Relaxed structures from a DFT study of interstitial F at the coincidence interface of RuAl(110) with Ti-terminated TiN(111)

They can include metastable forms and reference structures, such as a clean host or a free molecule. Learned potentials proposed many of the starting structures, and made any amorphous part.

A periodic cell (Al78FN63Ru78Ti84), relaxed in r2SCAN with the first 68 atoms held:
304
Lattice="-2.9827 8.4365 0 -17.8964 -4.2182 0 0.049 0.2962 22.4024" pbc="T T T"
N -12.57 -0.913 18.349
N -15.535 -0.338 18.343
N -14.607 4.693 18.337
N -14.542 -3.151 18.364
N -17.485 -2.55 18.403
N -9.612 -1.518 18.416
N -18.515 0.248 18.357
N -7.617 0.705 18.439
N -10.617 1.309 18.4
N -13.598 1.882 18.378
N -16.556 2.457 18.387
N -19.497 3.048 18.406
N -8.658 3.514 18.415
N -11.647 4.104 18.364
N -3.623 5.074 18.389
N -6.622 5.694 18.447
N -4.571 7.875 18.431
N -4.587 0.071 18.464
N -2.596 2.283 18.455
N -5.631 2.909 18.454
N -9.627 6.313 18.472
Ti -12.896 -2.577 19.523
Ti -15.791 -1.997 19.533
Ti -11.995 2.434 19.497
Ti -0.883 2.808 19.515
Ti -14.958 3.036 19.514
Ti -12.997 5.222 19.54
Ti -4.922 6.165 19.546
Ti -7.98 -0.923 19.558
Ti -10.929 -0.317 19.562
Ti -13.887 0.222 19.587
Ti -2.849 0.608 19.623
Ti -16.855 0.752 19.596
Ti -5.904 1.201 19.615
Ti -8.972 1.828 19.593
Ti -3.946 3.429 19.582
Ti -17.883 3.623 19.553
Ti -7.011 4.033 19.61
Ti -10.038 4.619 19.611
Ti -1.94 5.539 19.564
Ti -7.95 6.827 19.589
Ti -2.895 8.449 19.572
Ru -15.34 4.634 21.64
Ru -18.453 4.808 21.649
Ru -12.335 0.42 21.672
Ru -9.36 0.365 21.673
Ru -15.378 0.53 21.69
Ru -18.414 0.641 21.697
Ru -0.652 0.641 21.748
Ru -12.19 4.625 21.726
Ru -3.452 4.836 21.716
Ru -6.486 0.363 21.788
Ru -9.165 4.659 21.817
Ru -6.302 4.822 21.774
Al -10.859 -1.746 21.929
Al -13.932 -1.593 21.899
Al -17.003 -1.483 21.92
Ru -3.638 0.549 21.852
Al -13.752 2.548 21.922
Al -10.732 2.527 21.921
Al -16.845 2.63 21.941
Al -7.798 2.546 21.99
Al -4.996 2.647 22.024
Al -2.088 2.718 21.974
Al -19.919 2.755 21.967
Al -10.791 6.669 22.092
Al -4.99 6.977 22.1
Al -7.888 6.814 22.215
Al -16.963 -3.935 1.525
Ru -15.454 -1.861 1.528
Ru -12.429 -1.916 1.523
Al -13.915 0.203 1.488
Al -10.914 0.171 1.509
Al -16.945 0.261 1.501
Ru -15.405 2.328 1.539
Al -13.894 4.396 1.501
Al -16.925 4.452 1.482
Al -2.041 4.499 1.538
Ru -9.435 -1.946 1.6
Ru -18.454 -1.824 1.579
Al -7.965 0.189 1.6
Al -2.059 0.284 1.614
Ru -12.391 2.289 1.555
Ru -9.423 2.294 1.599
Ru -6.473 2.328 1.643
Ru -18.433 2.38 1.555
Ru -3.523 2.372 1.628
Al -10.892 4.38 1.599
Al -4.979 4.467 1.617
Ru -3.517 6.616 1.635
Al -5.03 0.233 1.67
Al -7.913 4.419 1.664
Ru -9.449 6.509 1.733
Ru -6.47 6.581 1.737
Al -13.937 -1.869 3.637
Ru -15.438 0.242 3.596
Ru -12.432 0.228 3.612
Ru -18.437 0.258 3.634
Ru -18.419 4.473 3.62
Ru -15.426 4.452 3.609
Al -16.94 -1.857 3.665
Al -10.948 -1.882 3.68
Ru -9.455 0.222 3.673
Ru -6.494 0.23 3.745
Ru -3.517 0.25 3.741
Ru -0.531 0.262 3.677
Al -13.93 2.34 3.654
Al -10.937 2.335 3.705
Al -19.913 2.369 3.713
Al -16.934 2.357 3.652
Al -2.032 2.362 3.728
Ru -12.441 4.435 3.662
Ru -9.456 4.44 3.735
Ru -3.509 4.475 3.698
Al -7.968 2.34 3.761
Al -4.999 2.352 3.774
Ru -6.473 4.458 3.75
Al -10.968 6.552 3.778
Al -7.975 6.564 3.835
Al -4.985 6.58 3.801
Ru -15.436 -1.861 5.737
Al -16.943 0.248 5.691
Al -13.958 0.26 5.669
Al -10.944 0.265 5.73
Ru -15.452 2.37 5.747
Al -19.907 4.465 5.745
Al -16.931 4.476 5.718
Al -13.943 4.482 5.736
Ru -18.428 -1.873 5.798
Ru -12.445 -1.841 5.758
Ru -9.478 -1.842 5.837
Al -2.02 0.242 5.806
Al -7.989 0.261 5.834
Ru -18.427 2.355 5.791
Ru -12.461 2.379 5.774
Ru -9.475 2.38 5.848
Al -10.982 4.481 5.812
Al -4.992 4.461 5.848
Al -2.028 4.457 5.767
Al -5.002 0.249 5.863
Ru -3.51 2.346 5.87
Ru -6.494 2.362 5.892
Al -7.989 4.475 5.854
Ru -9.488 6.587 5.898
Ru -6.487 6.572 5.902
Ru -3.498 6.565 5.855
Al -16.916 -1.872 7.846
Al -13.91 -1.835 7.805
Ru -18.435 0.219 7.842
Ru -15.464 0.266 7.761
Ru -12.468 0.325 7.766
Al -14.009 2.409 7.838
Ru -15.434 4.502 7.833
Al -10.971 -1.799 7.915
Ru -0.516 0.206 7.882
Ru -9.505 0.319 7.921
Al -19.896 2.328 7.943
Al -16.958 2.364 7.86
Al -11.022 2.442 7.919
Ru -3.491 4.43 7.946
Ru -18.42 4.481 7.859
Ru -12.502 4.528 7.923
Ru -3.483 0.23 7.968
Ru -6.502 0.284 7.986
Al -1.985 2.317 7.966
Al -8.02 2.405 8.011
Al -4.991 2.351 8.02
Ru -9.521 4.519 7.958
Ru -6.512 4.473 7.969
Al -4.982 6.538 8
Al -11.005 6.638 8.008
Al -7.997 6.599 8.02
Al -13.975 0.364 9.689
Al -16.951 0.213 9.77
Al -11.088 0.446 9.837
Al -16.882 4.438 9.756
Ru -15.339 -1.692 9.912
Al -1.951 4.338 9.941
Al -19.876 4.376 9.851
Al -14.101 4.585 9.949
Al -1.874 0.138 9.98
Al -4.934 0.232 10.012
Al -8.017 0.385 9.99
Al -5.016 4.443 9.972
Al -8.099 4.533 9.994
Al -11.113 4.569 9.994
Ru -18.226 -1.963 10.143
Ru -12.438 -1.651 10.113
Ru -15.584 2.328 10.128
Ru -12.702 2.48 10.106
Ru -18.456 2.318 10.215
Ru -9.658 2.46 10.194
Ru -3.46 6.436 10.209
Ru -6.476 6.548 10.224
Ru -9.519 6.665 10.243
Ru -9.528 -1.711 10.262
Ru -3.401 2.271 10.263
Ru -6.513 2.438 10.277
F -14.579 -3.204 11.432
Ti -12.778 -2.585 12.331
Ti -16.076 -1.963 12.283
Ti -13.85 0.188 12.324
Ti -11.785 2.428 12.303
Ti -1.063 2.803 12.343
Ti -14.802 3.003 12.314
Ti -12.826 5.203 12.326
Ti -4.982 6.295 12.321
Ti -7.945 6.834 12.328
Ti -7.908 -1.063 12.355
Ti -10.831 -0.456 12.351
Ti -3.064 0.608 12.385
Ti -16.889 0.848 12.365
Ti -5.958 1.194 12.393
Ti -8.83 1.837 12.379
Ti -3.961 3.424 12.361
Ti -17.861 3.459 12.357
Ti -6.881 4.017 12.398
Ti -9.831 4.615 12.42
Ti -2.009 5.706 12.372
Ti -3.031 8.445 12.391
N -14.237 -1.493 13.433
N -12.19 0.732 13.443
N -19.209 4.745 13.448
N -11.18 -2.086 13.491
N -17.268 -0.845 13.49
N -9.222 0.139 13.508
N -1.366 1.151 13.507
N -15.193 1.331 13.463
N -13.157 3.529 13.511
N -2.345 3.988 13.517
N -16.185 4.127 13.468
N -5.282 4.593 13.53
N -8.234 5.174 13.54
N -11.204 5.745 13.521
N -6.277 -0.469 13.569
N -4.312 1.763 13.551
N -18.214 1.919 13.56
N -7.225 2.36 13.581
N -10.18 2.948 13.554
N -3.318 6.789 13.559
N -6.299 7.388 13.572
Ti -14.572 -3.145 14.644
Ti -17.568 -2.542 14.69
Ti -9.568 -1.55 14.696
Ti -12.551 -0.935 14.684
Ti -15.555 -0.341 14.675
Ti -18.552 0.27 14.697
Ti -10.558 1.272 14.696
Ti -13.527 1.846 14.653
Ti -2.642 2.285 14.724
Ti -16.511 2.459 14.697
Ti -19.527 3.095 14.722
Ti -11.549 4.086 14.73
Ti -14.536 4.683 14.699
Ti -3.641 5.121 14.725
Ti -6.612 5.708 14.726
Ti -9.567 6.295 14.736
Ti -4.623 7.921 14.74
Ti -4.637 0.08 14.772
Ti -7.604 0.676 14.75
Ti -5.604 2.89 14.759
Ti -8.565 3.497 14.768
N -12.895 -2.614 15.907
N -15.876 -2.019 15.916
N -10.909 -0.392 15.939
N -13.894 0.195 15.908
N -16.871 0.79 15.93
N -11.904 2.409 15.936
N -14.885 3.002 15.917
N -17.865 3.612 15.931
N -12.893 5.232 15.944
N -7.924 -0.99 15.985
N -2.968 0.616 15.994
N -5.944 1.223 16.01
N -8.922 1.82 15.982
N -0.975 2.805 15.96
N -3.962 3.423 15.985
N -6.939 4.04 16.002
N -9.918 4.64 15.984
N -1.968 5.624 15.961
N -4.954 6.245 15.989
N -7.931 6.847 16.009
N -2.958 8.44 15.959
Ti -14.207 -1.472 17.145
Ti -13.264 3.554 17.148
Ti -11.237 -2.059 17.173
Ti -17.201 -0.882 17.164
Ti -6.277 -0.451 17.245
Ti -9.276 0.162 17.216
Ti -12.257 0.755 17.182
Ti -1.289 1.134 17.227
Ti -15.218 1.34 17.188
Ti -18.196 1.917 17.199
Ti -7.27 2.355 17.243
Ti -10.269 2.961 17.194
Ti -2.312 3.938 17.21
Ti -16.23 4.158 17.158
Ti -5.303 4.562 17.239
Ti -19.189 4.754 17.192
Ti -11.264 5.78 17.225
Ti -3.271 6.754 17.217
Ti -6.264 7.375 17.248
Ti -4.268 1.753 17.272
Ti -8.295 5.192 17.259

A periodic cell (Al78FN63Ru78Ti84), relaxed in r2SCAN with the first 68 atoms held:
304
Lattice="-2.9827 8.4365 0 -17.8964 -4.2182 0 0.049 0.2962 22.4024" pbc="T T T"
N -12.57 -0.913 18.349
N -15.535 -0.338 18.343
N -14.607 4.693 18.337
N -14.542 -3.151 18.364
N -17.485 -2.55 18.403
N -9.612 -1.518 18.416
N -18.515 0.248 18.357
N -7.617 0.705 18.439
N -10.617 1.309 18.4
N -13.598 1.882 18.378
N -16.556 2.457 18.387
N -19.497 3.048 18.406
N -8.658 3.514 18.415
N -11.647 4.104 18.364
N -3.623 5.074 18.389
N -6.622 5.694 18.447
N -4.571 7.875 18.431
N -4.587 0.071 18.464
N -2.596 2.283 18.455
N -5.631 2.909 18.454
N -9.627 6.313 18.472
Ti -12.896 -2.577 19.523
Ti -15.791 -1.997 19.533
Ti -11.995 2.434 19.497
Ti -0.883 2.808 19.515
Ti -14.958 3.036 19.514
Ti -12.997 5.222 19.54
Ti -4.922 6.165 19.546
Ti -7.98 -0.923 19.558
Ti -10.929 -0.317 19.562
Ti -13.887 0.222 19.587
Ti -2.849 0.608 19.623
Ti -16.855 0.752 19.596
Ti -5.904 1.201 19.615
Ti -8.972 1.828 19.593
Ti -3.946 3.429 19.582
Ti -17.883 3.623 19.553
Ti -7.011 4.033 19.61
Ti -10.038 4.619 19.611
Ti -1.94 5.539 19.564
Ti -7.95 6.827 19.589
Ti -2.895 8.449 19.572
Ru -15.34 4.634 21.64
Ru -18.453 4.808 21.649
Ru -12.335 0.42 21.672
Ru -9.36 0.365 21.673
Ru -15.378 0.53 21.69
Ru -18.414 0.641 21.697
Ru -0.652 0.641 21.748
Ru -12.19 4.625 21.726
Ru -3.452 4.836 21.716
Ru -6.486 0.363 21.788
Ru -9.165 4.659 21.817
Ru -6.302 4.822 21.774
Al -10.859 -1.746 21.929
Al -13.932 -1.593 21.899
Al -17.003 -1.483 21.92
Ru -3.638 0.549 21.852
Al -13.752 2.548 21.922
Al -10.732 2.527 21.921
Al -16.845 2.63 21.941
Al -7.798 2.546 21.99
Al -4.996 2.647 22.024
Al -2.088 2.718 21.974
Al -19.919 2.755 21.967
Al -10.791 6.669 22.092
Al -4.99 6.977 22.1
Al -7.888 6.814 22.215
Al -16.96 -3.946 1.528
Ru -15.451 -1.873 1.529
Ru -12.427 -1.929 1.523
Al -13.913 0.193 1.488
Al -10.912 0.162 1.507
Al -16.94 0.251 1.5
Ru -15.402 2.315 1.538
Al -16.922 4.441 1.485
Al -13.893 4.386 1.502
Al -2.038 4.489 1.536
Ru -9.432 -1.956 1.6
Ru -18.45 -1.836 1.581
Al -7.961 0.179 1.597
Al -2.052 0.274 1.62
Ru -12.388 2.278 1.554
Ru -9.419 2.284 1.598
Ru -6.469 2.317 1.643
Ru -18.43 2.367 1.556
Ru -3.518 2.36 1.629
Al -10.889 4.371 1.597
Al -4.977 4.457 1.615
Ru -3.515 6.605 1.634
Al -5.024 0.224 1.674
Al -7.909 4.41 1.663
Ru -9.445 6.499 1.733
Ru -6.466 6.572 1.738
Al -13.933 -1.893 3.637
Ru -18.43 0.233 3.631
Ru -15.432 0.219 3.597
Ru -12.428 0.205 3.609
Ru -18.415 4.449 3.624
Ru -15.422 4.429 3.614
Al -16.931 -1.88 3.668
Al -10.943 -1.903 3.678
Ru -9.447 0.203 3.668
Ru -6.487 0.212 3.745
Ru -3.507 0.231 3.748
Ru -0.521 0.24 3.687
Al -19.908 2.346 3.712
Al -16.926 2.333 3.651
Al -13.925 2.318 3.652
Al -10.931 2.315 3.701
Al -2.025 2.34 3.73
Ru -12.436 4.416 3.661
Ru -9.451 4.422 3.733
Ru -6.467 4.44 3.75
Ru -3.505 4.454 3.695
Al -7.962 2.323 3.76
Al -4.994 2.333 3.774
Al -10.962 6.533 3.777
Al -7.968 6.546 3.835
Al -4.978 6.561 3.804
Ru -15.425 -1.894 5.743
Al -16.93 0.211 5.689
Al -13.948 0.227 5.668
Al -10.932 0.238 5.716
Ru -15.444 2.333 5.748
Al -16.924 4.436 5.725
Al -13.942 4.45 5.741
Ru -18.415 -1.907 5.802
Ru -12.437 -1.872 5.755
Ru -9.472 -1.869 5.835
Al -7.98 0.238 5.831
Al -2.003 0.213 5.825
Ru -18.419 2.315 5.787
Ru -12.453 2.35 5.771
Ru -9.468 2.356 5.845
Al -19.888 4.429 5.764
Al -4.985 4.436 5.848
Al -2.028 4.424 5.755
Al -10.974 4.456 5.806
Al -4.995 0.224 5.866
Ru -6.486 2.339 5.892
Ru -3.502 2.317 5.871
Al -7.982 4.452 5.853
Ru -6.479 6.548 5.903
Ru -3.487 6.537 5.858
Ru -9.481 6.564 5.897
Ru -12.443 0.287 7.747
Al -13.895 -1.878 7.811
Ru -18.438 0.174 7.812
Ru -15.447 0.2 7.779
Al -13.997 2.371 7.832
Ru -15.433 4.469 7.847
Al -16.903 -1.937 7.853
Al -10.964 -1.838 7.91
Ru -0.486 0.165 7.912
Ru -9.495 0.293 7.913
Al -16.944 2.325 7.859
Al -11.012 2.412 7.916
Ru -18.393 4.418 7.872
Ru -3.48 4.4 7.944
Ru -12.49 4.495 7.912
Ru -3.474 0.199 7.977
Ru -6.496 0.259 7.987
Al -19.88 2.293 7.953
Al -4.984 2.324 8.022
Al -1.977 2.272 7.968
Al -8.013 2.38 8.008
Ru -6.505 4.449 7.97
Ru -9.516 4.493 7.958
Al -4.97 6.511 8.003
Al -10.998 6.61 8.005
Al -7.993 6.572 8.02
Al -13.921 0.279 9.647
Al -16.973 0.158 9.709
Al -11.077 0.401 9.83
Ru -15.312 -2.009 9.936
Al -19.792 4.324 9.935
Al -1.938 4.3 9.94
Al -16.856 4.434 9.871
Al -14.065 4.544 9.93
Al -1.867 0.101 9.992
Al -4.936 0.209 10.015
Al -8.016 0.364 9.986
Al -5.008 4.421 9.97
Al -11.117 4.538 9.994
Al -8.098 4.507 9.993
Ru -18.222 -2.012 10.142
Ru -12.435 -1.712 10.119
Ru -15.559 2.311 10.099
Ru -12.693 2.427 10.096
Ru -18.41 2.228 10.186
Ru -9.66 2.432 10.193
Ru -3.44 6.411 10.215
Ru -6.474 6.522 10.224
Ru -9.521 6.638 10.244
Ru -9.53 -1.737 10.251
Ru -3.4 2.246 10.265
Ru -6.513 2.418 10.275
F -15.551 -0.333 11.485
Ti -12.927 -2.587 12.305
Ti -16.063 -2.119 12.273
Ti -11.784 2.446 12.306
Ti -1.041 2.821 12.348
Ti -14.812 3.008 12.297
Ti -17.882 3.613 12.324
Ti -12.847 5.221 12.325
Ti -4.988 6.299 12.318
Ti -7.948 6.834 12.331
Ti -7.909 -1.065 12.356
Ti -10.832 -0.459 12.363
Ti -13.751 0.26 12.359
Ti -3.067 0.614 12.382
Ti -16.956 0.929 12.374
Ti -5.954 1.198 12.393
Ti -8.829 1.838 12.378
Ti -3.956 3.432 12.361
Ti -6.879 4.02 12.4
Ti -9.835 4.621 12.418
Ti -2.006 5.727 12.359
Ti -3.072 8.45 12.406
N -14.248 -1.456 13.443
N -11.219 -2.091 13.476
N -17.249 -0.831 13.479
N -9.223 0.139 13.507
N -12.15 0.749 13.472
N -1.374 1.162 13.516
N -15.2 1.353 13.468
N -18.232 1.985 13.54
N -13.167 3.541 13.505
N -2.342 4.005 13.51
N -16.197 4.137 13.461
N -5.281 4.596 13.529
N -19.247 4.736 13.483
N -8.235 5.174 13.539
N -11.21 5.745 13.517
N -6.279 -0.467 13.568
N -4.31 1.769 13.552
N -7.224 2.364 13.581
N -10.176 2.954 13.557
N -3.328 6.796 13.565
N -6.303 7.392 13.572
Ti -14.576 -3.144 14.651
Ti -17.567 -2.538 14.7
Ti -9.56 -1.548 14.704
Ti -12.545 -0.938 14.693
Ti -15.559 -0.335 14.662
Ti -18.573 0.293 14.712
Ti -7.607 0.678 14.748
Ti -10.567 1.272 14.693
Ti -13.523 1.867 14.669
Ti -2.641 2.297 14.719
Ti -16.532 2.487 14.682
Ti -19.518 3.109 14.705
Ti -11.554 4.095 14.729
Ti -14.555 4.69 14.671
Ti -3.641 5.127 14.721
Ti -6.612 5.711 14.726
Ti -9.571 6.296 14.734
Ti -4.639 0.084 14.772
Ti -5.604 2.892 14.761
Ti -8.563 3.5 14.771
Ti -4.635 7.927 14.753
N -12.902 -2.61 15.906
N -15.879 -2.01 15.919
N -10.907 -0.392 15.942
N -13.893 0.203 15.91
N -16.877 0.801 15.924
N -11.902 2.416 15.942
N -14.889 3.009 15.913
N -17.871 3.621 15.935
N -12.904 5.234 15.938
N -7.927 -0.99 15.983
N -2.971 0.622 15.995
N -5.945 1.225 16.01
N -8.917 1.823 15.985
N -0.974 2.819 15.954
N -3.962 3.428 15.986
N -6.94 4.042 16.002
N -9.921 4.642 15.984
N -1.971 5.629 15.962
N -4.957 6.247 15.99
N -7.932 6.849 16.008
N -2.967 8.447 15.965
Ti -14.212 -1.466 17.147
Ti -13.263 3.556 17.148
Ti -11.24 -2.059 17.171
Ti -17.201 -0.876 17.165
Ti -6.28 -0.45 17.242
Ti -9.277 0.165 17.216
Ti -12.258 0.758 17.186
Ti -1.291 1.141 17.228
Ti -15.219 1.343 17.188
Ti -18.196 1.919 17.198
Ti -7.266 2.357 17.246
Ti -10.268 2.962 17.193
Ti -2.312 3.938 17.21
Ti -16.228 4.161 17.152
Ti -5.304 4.565 17.237
Ti -19.192 4.757 17.194
Ti -11.266 5.781 17.226
Ti -3.269 6.754 17.215
Ti -6.265 7.376 17.249
Ti -4.267 1.753 17.273
Ti -8.295 5.193 17.259

A periodic cell (Al78FN63Ru78Ti84), relaxed in r2SCAN with the first 68 atoms held:
304
Lattice="-2.9827 8.4365 0 -17.8964 -4.2182 0 0.049 0.2962 22.4024" pbc="T T T"
N -12.57 -0.913 18.349
N -15.535 -0.338 18.343
N -14.607 4.693 18.337
N -14.542 -3.151 18.364
N -17.485 -2.55 18.403
N -9.612 -1.518 18.416
N -18.515 0.248 18.357
N -7.617 0.705 18.439
N -10.617 1.309 18.4
N -13.598 1.882 18.378
N -16.556 2.457 18.387
N -19.497 3.048 18.406
N -8.658 3.514 18.415
N -11.647 4.104 18.364
N -3.623 5.074 18.389
N -6.622 5.694 18.447
N -4.571 7.875 18.431
N -4.587 0.071 18.464
N -2.596 2.283 18.455
N -5.631 2.909 18.454
N -9.627 6.313 18.472
Ti -12.896 -2.577 19.523
Ti -15.791 -1.997 19.533
Ti -11.995 2.434 19.497
Ti -0.883 2.808 19.515
Ti -14.958 3.036 19.514
Ti -12.997 5.222 19.54
Ti -4.922 6.165 19.546
Ti -7.98 -0.923 19.558
Ti -10.929 -0.317 19.562
Ti -13.887 0.222 19.587
Ti -2.849 0.608 19.623
Ti -16.855 0.752 19.596
Ti -5.904 1.201 19.615
Ti -8.972 1.828 19.593
Ti -3.946 3.429 19.582
Ti -17.883 3.623 19.553
Ti -7.011 4.033 19.61
Ti -10.038 4.619 19.611
Ti -1.94 5.539 19.564
Ti -7.95 6.827 19.589
Ti -2.895 8.449 19.572
Ru -15.34 4.634 21.64
Ru -18.453 4.808 21.649
Ru -12.335 0.42 21.672
Ru -9.36 0.365 21.673
Ru -15.378 0.53 21.69
Ru -18.414 0.641 21.697
Ru -0.652 0.641 21.748
Ru -12.19 4.625 21.726
Ru -3.452 4.836 21.716
Ru -6.486 0.363 21.788
Ru -9.165 4.659 21.817
Ru -6.302 4.822 21.774
Al -10.859 -1.746 21.929
Al -13.932 -1.593 21.899
Al -17.003 -1.483 21.92
Ru -3.638 0.549 21.852
Al -13.752 2.548 21.922
Al -10.732 2.527 21.921
Al -16.845 2.63 21.941
Al -7.798 2.546 21.99
Al -4.996 2.647 22.024
Al -2.088 2.718 21.974
Al -19.919 2.755 21.967
Al -10.791 6.669 22.092
Al -4.99 6.977 22.1
Al -7.888 6.814 22.215
Al -16.951 -3.956 1.531
Ru -15.444 -1.884 1.532
Ru -12.421 -1.941 1.524
Al -16.933 0.242 1.502
Al -13.904 0.183 1.487
Al -10.903 0.151 1.504
Ru -15.395 2.305 1.536
Al -16.913 4.43 1.485
Al -13.887 4.375 1.502
Al -2.029 4.48 1.54
Ru -9.426 -1.968 1.6
Ru -18.441 -1.846 1.585
Al -7.954 0.17 1.598
Al -2.043 0.265 1.623
Ru -12.381 2.267 1.551
Ru -9.412 2.273 1.596
Ru -6.461 2.307 1.642
Ru -18.423 2.358 1.557
Ru -3.509 2.35 1.63
Al -10.881 4.36 1.595
Al -4.965 4.449 1.618
Ru -3.506 6.596 1.635
Al -5.015 0.215 1.674
Al -7.902 4.4 1.656
Ru -9.439 6.488 1.732
Ru -6.459 6.562 1.736
Al -13.916 -1.915 3.641
Ru -18.412 0.214 3.638
Ru -15.416 0.197 3.597
Ru -12.41 0.184 3.605
Al -13.908 2.296 3.649
Ru -18.397 4.427 3.629
Ru -15.408 4.408 3.616
Al -16.913 -1.902 3.676
Al -10.93 -1.925 3.678
Ru -9.436 0.184 3.669
Ru -6.472 0.196 3.743
Ru -3.492 0.217 3.748
Ru -0.504 0.223 3.69
Al -19.889 2.326 3.716
Al -16.908 2.311 3.653
Al -10.918 2.296 3.7
Al -2.006 2.323 3.736
Ru -12.423 4.396 3.659
Ru -9.437 4.404 3.729
Ru -6.458 4.425 3.741
Ru -3.483 4.438 3.701
Al -7.95 2.304 3.757
Al -4.979 2.319 3.773
Al -10.949 6.515 3.775
Al -7.956 6.53 3.832
Al -4.964 6.543 3.8
Al -16.912 0.182 5.695
Al -13.909 0.192 5.656
Al -10.921 0.209 5.725
Ru -15.413 2.298 5.748
Al -16.9 4.404 5.733
Al -13.92 4.418 5.742
Ru -18.386 -1.933 5.811
Ru -15.398 -1.932 5.756
Ru -12.413 -1.913 5.76
Ru -9.45 -1.897 5.831
Al -7.959 0.212 5.824
Al -1.981 0.191 5.827
Ru -18.388 2.284 5.789
Ru -12.433 2.319 5.771
Ru -9.449 2.329 5.842
Al -19.862 4.401 5.772
Al -10.952 4.428 5.8
Al -7.964 4.429 5.849
Al -4.982 4.415 5.824
Al -1.977 4.398 5.781
Al -4.976 0.204 5.866
Ru -6.47 2.316 5.888
Ru -3.481 2.298 5.87
Ru -9.46 6.541 5.894
Ru -6.463 6.53 5.898
Ru -3.467 6.511 5.852
Ru -15.39 0.151 7.745
Al -13.869 -1.939 7.826
Ru -12.43 0.232 7.768
Al -13.967 2.321 7.842
Al -16.845 -1.992 7.872
Al -10.928 -1.88 7.903
Ru -18.353 0.134 7.888
Ru -0.46 0.126 7.913
Ru -9.462 0.26 7.902
Al -19.86 2.242 7.931
Al -16.88 2.274 7.86
Al -10.993 2.363 7.906
Ru -18.359 4.367 7.888
Ru -15.402 4.417 7.86
Ru -12.458 4.45 7.905
Ru -3.486 4.37 7.895
Ru -6.474 0.232 7.985
Ru -3.451 0.178 7.978
Al -1.944 2.243 7.955
Al -4.969 2.29 8.021
Al -7.99 2.355 8.004
Ru -6.483 4.427 7.966
Ru -9.495 4.461 7.952
Al -7.971 6.547 8.017
Al -4.955 6.489 7.996
Al -10.969 6.575 7.998
Al -13.92 0.192 9.69
Al -16.746 -0.02 9.77
Al -11.032 0.35 9.809
Al -1.999 4.274 9.824
Al -19.751 4.311 9.944
Al -16.799 4.369 9.896
Al -14.01 4.474 9.913
Al -1.862 0.064 9.999
Al -4.917 0.19 10.018
Al -7.988 0.345 9.982
Ru -18.35 2.298 10.044
Al -4.983 4.4 9.965
Al -11.1 4.498 9.99
Al -8.083 4.48 9.987
Ru -15.18 -1.989 10.064
Ru -12.342 -1.788 10.12
Ru -12.667 2.356 10.095
Ru -18.201 -2.109 10.153
Ru -9.476 -1.769 10.236
Ru -15.534 2.163 10.156
Ru -9.648 2.401 10.183
Ru -3.4 6.378 10.218
Ru -6.452 6.497 10.226
Ru -9.494 6.61 10.242
Ru -3.37 2.235 10.265
Ru -6.495 2.402 10.271
F -18.653 0.399 11.489
Ti -12.957 -2.574 12.302
Ti -16.008 -1.975 12.292
Ti -13.886 0.234 12.323
Ti -11.797 2.441 12.305
Ti -1.042 2.74 12.337
Ti -14.821 3.038 12.306
Ti -17.902 3.658 12.334
Ti -12.869 5.235 12.318
Ti -5.01 6.305 12.333
Ti -7.961 6.833 12.329
Ti -7.927 -1.063 12.354
Ti -10.872 -0.45 12.355
Ti -3.079 0.607 12.386
Ti -16.829 0.926 12.391
Ti -5.96 1.196 12.393
Ti -8.839 1.835 12.372
Ti -3.959 3.428 12.378
Ti -6.883 4.019 12.403
Ti -9.846 4.623 12.415
Ti -2.103 5.833 12.359
Ti -3.071 8.48 12.405
N -12.208 0.747 13.444
N -16.263 -3.65 13.467
N -11.238 -2.079 13.476
N -14.264 -1.44 13.457
N -17.271 -0.803 13.487
N -9.242 0.138 13.497
N -1.386 1.153 13.532
N -15.183 1.377 13.49
N -18.218 1.996 13.504
N -10.19 2.954 13.549
N -13.176 3.547 13.498
N -2.338 4.021 13.499
N -16.211 4.158 13.459
N -5.291 4.601 13.533
N -8.243 5.172 13.537
N -11.221 5.748 13.514
N -6.288 -0.47 13.565
N -4.315 1.768 13.557
N -7.233 2.362 13.578
N -3.358 6.822 13.583
N -6.314 7.391 13.579
Ti -14.585 -3.126 14.645
Ti -17.562 -2.519 14.695
Ti -9.574 -1.543 14.701
Ti -12.567 -0.926 14.676
Ti -15.563 -0.319 14.685
Ti -18.574 0.315 14.702
Ti -7.616 0.677 14.744
Ti -10.563 1.277 14.692
Ti -13.542 1.865 14.655
Ti -2.652 2.287 14.741
Ti -16.534 2.505 14.681
Ti -19.527 3.127 14.721
Ti -11.566 4.096 14.726
Ti -14.568 4.705 14.672
Ti -3.664 5.132 14.74
Ti -6.624 5.708 14.732
Ti -9.579 6.296 14.733
Ti -4.649 0.086 14.774
Ti -5.611 2.895 14.758
Ti -8.576 3.499 14.766
Ti -4.632 7.939 14.752
N -12.905 -2.602 15.908
N -15.884 -1.999 15.924
N -10.92 -0.389 15.935
N -13.898 0.21 15.913
N -16.88 0.814 15.926
N -11.909 2.417 15.935
N -14.891 3.019 15.918
N -17.875 3.63 15.93
N -12.909 5.237 15.936
N -7.935 -0.989 15.981
N -2.979 0.626 16.001
N -5.952 1.225 16.01
N -8.929 1.821 15.979
N -0.979 2.826 15.954
N -3.965 3.433 15.983
N -6.947 4.041 16.003
N -9.927 4.642 15.982
N -1.974 5.642 15.956
N -4.966 6.247 15.996
N -7.94 6.849 16.008
N -2.968 8.456 15.967
Ti -14.213 -1.463 17.147
Ti -11.241 -2.057 17.171
Ti -17.208 -0.872 17.167
Ti -6.283 -0.451 17.243
Ti -9.282 0.164 17.214
Ti -12.26 0.761 17.183
Ti -1.292 1.142 17.231
Ti -15.222 1.348 17.188
Ti -18.196 1.922 17.198
Ti -7.273 2.356 17.241
Ti -10.272 2.963 17.192
Ti -13.265 3.559 17.151
Ti -2.311 3.943 17.208
Ti -16.232 4.163 17.154
Ti -5.306 4.562 17.241
Ti -19.194 4.762 17.19
Ti -11.268 5.781 17.224
Ti -3.27 6.755 17.214
Ti -6.268 7.378 17.248
Ti -4.27 1.757 17.272
Ti -8.298 5.194 17.26
